Relaxed structures: P-3m1 SrMg2As2(0001) on P-3m1 CaMg2As2(0001)

1 cell of SrMg2As2(0001) on 1 of CaMg2As2(0001), with [1-210] along [11-20]; the film is strained by −1.5% and −1.5% in the plane and +0.9% along its normal. The learned potential PET-MAD placed the film on the substrate, for up to three pairs of terminations. DFT then relaxed up to 6 Å on each side of the interface, with the rest of the substrate held and the rest of the film rigid, and the same atoms of each slab alone.

The interface (12 As, 3 Ca, 12 Mg and 3 Sr atoms), relaxed in r2SCAN+rVV10:
30
Lattice="4.3354 0 0 -2.1677 3.7546 0 0 0 56" pbc="T T F"
Mg 2.165 1.256 7.335
As -0.002 2.506 7.954
Ca 0.004 0.004 9.788
As 2.168 1.251 11.536
Mg 0 2.503 12.354
Mg 2.168 1.252 14.256
As 0 2.503 15.075
Ca 0 0 16.855
As 2.168 1.252 18.635
Mg 0 2.503 19.453
Mg 2.168 1.252 21.356
As 0 2.502 22.172
Ca -2.165 3.751 23.923
As 2.172 1.248 25.679
Mg 0.005 2.5 26.495
Mg 2.174 1.245 28.393
As 0.007 2.496 29.21
Sr -2.157 3.746 31.147
As 2.181 1.241 33.09
Mg 0.014 2.493 33.905
Mg 2.181 1.241 35.807
As 0.014 2.493 36.624
Sr -2.154 3.744 38.583
As 2.182 1.241 40.543
Mg 0.014 2.493 41.36
Mg 2.181 1.241 43.262
As 0.014 2.493 44.079
Sr -2.157 3.747 46.018
As 2.179 1.24 48.042
Mg 0.009 2.491 48.665

The strained slab of P-3m1 SrMg2As2(0001) alone (6 As, 6 Mg and 3 Sr atoms), relaxed in r2SCAN+rVV10:
15
Lattice="4.3354 0 0 -2.1677 3.7546 0 0 0 33.6" pbc="T T F"
Mg 2.174 1.245 6.717
As 0.008 2.495 7.344
Sr -2.158 3.746 9.365
As 2.18 1.243 11.303
Mg 0.014 2.493 12.123
Mg 2.181 1.241 14.025
As 0.014 2.493 14.842
Sr -2.154 3.744 16.801
As 2.182 1.241 18.761
Mg 0.014 2.493 19.578
Mg 2.181 1.241 21.48
As 0.014 2.493 22.297
Sr -2.157 3.747 24.236
As 2.179 1.24 26.26
Mg 0.009 2.491 26.883
